Relaxed structures: F-43m BeS(110) on P21 Te2O5(001)

3 cells of BeS(110) on 2 of Te2O5(001), with [001] along [010]; the film is strained by +4.1% and −3.8% in the plane and +0.6% along its normal. The learned potential PET-MAD placed the film on the substrate, for up to three pairs of terminations. DFT then relaxed up to 6 Å on each side of the interface, with the rest of the substrate held and the rest of the film rigid, and the same atoms of each slab alone.

The interface (33 Be, 60 O, 33 S and 24 Te atoms), relaxed in r2SCAN+rVV10:
150
Lattice="4.6808 0 0 0 10.7413 0 0 0 56" pbc="T T F"
O 1.762 0.84 7.101
O 1.762 6.211 7.101
Te 0.272 1.297 7.987
Te 0.272 6.667 7.987
O 0.951 2.681 9.214
O 0.951 8.052 9.214
O 0.422 5.297 9.369
O 0.422 10.668 9.369
O 2.999 1.237 10.186
O 3.069 3.908 10.223
O 2.999 6.608 10.186
O 3.069 9.278 10.223
Te 1.829 2.623 10.899
Te 1.829 7.994 10.899
Te 4.152 5.284 11.047
Te 4.152 10.654 11.047
O 0.676 1.296 11.743
O 0.733 3.983 11.718
O 0.676 6.667 11.743
O 0.733 9.354 11.718
O 2.795 2.541 12.559
O 2.795 7.911 12.559
O 3.325 5.239 12.74
O 3.325 10.61 12.74
Te 2.35 1.25 13.919
Te 2.35 6.62 13.919
O 3.993 1.565 14.756
O 3.993 6.936 14.756
O 1.652 2.97 14.853
O 1.652 8.341 14.853
Te 0.009 3.286 15.689
Te 0.009 8.656 15.689
O 0.985 4.667 16.869
O 0.985 10.037 16.869
O 0.438 2.013 17.052
O 0.438 7.383 17.052
O 3.051 0.617 17.891
O 3.064 3.296 17.853
O 3.051 5.987 17.891
O 3.064 8.667 17.853
Te 1.836 4.66 18.522
Te 1.836 10.031 18.522
Te 4.176 1.944 18.714
Te 4.176 7.314 18.714
O 0.71 0.617 19.345
O 0.71 5.987 19.345
O 0.724 3.308 19.383
O 0.724 8.679 19.383
O 2.779 4.591 20.184
O 2.779 9.962 20.184
O 3.325 1.937 20.367
O 3.325 7.308 20.367
Te 2.35 3.318 21.547
Te 2.35 8.689 21.547
O 3.993 3.634 22.383
O 3.993 9.004 22.383
O 1.652 5.039 22.48
O 1.652 10.41 22.48
Te 0.009 5.354 23.316
Te 0.009 10.725 23.316
O 0.964 6.73 24.466
O 0.937 1.345 24.615
O 0.41 4.059 24.694
O 0.438 9.435 24.655
O 3.037 8.025 25.385
O 3.023 5.31 25.476
O 3.004 10.716 25.514
O 3.023 2.642 25.67
Te 1.829 6.725 26.114
Te 1.785 1.306 26.293
Te 4.131 9.338 26.282
Te 4.166 4.008 26.38
O 0.684 8.039 26.934
O 0.706 5.383 27.009
O 0.682 2.694 27.085
O 0.603 10.695 27.061
O 2.842 6.725 27.713
O 3.154 9.216 27.853
O 2.642 1.171 28.034
O 3.314 4.044 28.101
Te 2.446 5.48 29.148
Te 2.281 10.335 29.205
O 3.958 6.02 30.019
O 3.878 10.322 30.105
S 1.169 8.075 31.312
Be 4.663 6.257 31.398
Be 4.614 9.911 31.422
S 1.264 0.912 31.485
S 1.249 4.424 31.536
Be 0.349 2.669 31.864
Be 2.3 8.055 33.09
Be 2.418 0.855 33.224
S 3.554 2.671 33.246
Be 2.413 4.499 33.242
S 3.521 6.283 33.176
S 3.516 9.821 33.201
S 1.197 0.883 34.937
S 1.196 4.48 34.948
Be 0.027 6.285 34.916
S 1.194 8.052 34.91
Be 0.032 9.821 34.924
Be 0.068 2.68 34.974
Be 2.381 0.891 36.662
S 3.533 2.682 36.662
Be 2.381 4.471 36.662
S 3.533 6.262 36.662
Be 2.381 8.052 36.662
S 3.533 9.842 36.662
S 1.193 0.891 38.392
Be 0.04 2.681 38.392
S 1.193 4.472 38.392
Be 0.04 6.261 38.392
S 1.193 8.052 38.392
Be 0.04 9.842 38.392
Be 2.381 0.891 40.122
S 3.533 2.682 40.122
Be 2.381 4.471 40.122
S 3.533 6.262 40.122
Be 2.381 8.052 40.122
S 3.533 9.842 40.122
S 1.193 0.891 41.851
Be 0.04 2.681 41.851
S 1.193 4.472 41.851
Be 0.04 6.261 41.851
S 1.193 8.052 41.851
Be 0.04 9.842 41.851
Be 2.381 0.891 43.581
S 3.533 2.682 43.581
Be 2.381 4.471 43.581
S 3.533 6.262 43.581
Be 2.381 8.052 43.581
S 3.533 9.842 43.581
S 1.202 0.89 45.32
Be 0.044 2.681 45.287
S 1.202 4.471 45.32
Be 0.044 6.261 45.287
S 1.202 8.051 45.32
Be 0.044 9.842 45.287
S 3.535 2.681 47.03
S 3.535 6.261 47.03
S 3.535 9.842 47.03
Be 2.379 0.89 47.09
Be 2.379 4.471 47.09
Be 2.379 8.051 47.09
Be 0.377 2.68 48.388
Be 0.377 6.261 48.388
Be 0.377 9.841 48.388
S 1.259 0.889 48.858
S 1.259 4.47 48.858
S 1.259 8.05 48.858

The strained slab of F-43m BeS(110) alone (33 Be and 33 S atoms), relaxed in r2SCAN+rVV10:
66
Lattice="4.6808 0 0 0 10.7413 0 0 0 30.72" pbc="T T F"
S 1.2 0.918 6.617
S 1.2 4.499 6.616
S 1.2 8.079 6.617
Be 0.312 2.708 7.071
Be 0.311 6.289 7.071
Be 0.312 9.869 7.071
Be 2.328 0.918 8.379
S 3.487 2.708 8.446
Be 2.328 4.499 8.379
S 3.487 6.289 8.446
Be 2.328 8.079 8.379
S 3.487 9.869 8.446
S 1.157 0.918 10.162
Be 4.677 2.708 10.188
S 1.157 4.498 10.162
Be 4.677 6.289 10.188
S 1.156 8.079 10.162
Be 4.678 9.869 10.188
Be 2.333 0.918 11.9
S 3.485 2.708 11.9
Be 2.333 4.498 11.9
S 3.485 6.289 11.9
Be 2.333 8.079 11.9
S 3.485 9.869 11.9
S 1.145 0.918 13.63
Be 4.673 2.708 13.63
S 1.145 4.499 13.63
Be 4.673 6.288 13.63
S 1.145 8.079 13.63
Be 4.673 9.869 13.63
Be 2.333 0.918 15.359
S 3.485 2.708 15.359
Be 2.333 4.498 15.359
S 3.485 6.289 15.359
Be 2.333 8.079 15.359
S 3.485 9.869 15.359
S 1.145 0.918 17.089
Be 4.673 2.708 17.089
S 1.145 4.499 17.089
Be 4.673 6.288 17.089
S 1.145 8.079 17.089
Be 4.673 9.869 17.089
Be 2.333 0.918 18.819
S 3.485 2.708 18.819
Be 2.333 4.498 18.819
S 3.485 6.289 18.819
Be 2.333 8.079 18.819
S 3.485 9.869 18.819
Be 4.677 2.708 20.525
Be 4.677 6.288 20.525
Be 4.677 9.868 20.525
S 1.154 0.917 20.558
S 1.154 4.498 20.558
S 1.154 8.078 20.558
Be 2.331 0.917 22.328
S 3.487 2.708 22.268
Be 2.331 4.498 22.328
S 3.487 6.288 22.268
Be 2.331 8.078 22.328
S 3.487 9.869 22.268
Be 0.329 2.707 23.625
Be 0.329 6.288 23.625
Be 0.329 9.868 23.625
S 1.211 0.916 24.096
S 1.211 4.497 24.096
S 1.211 8.077 24.096
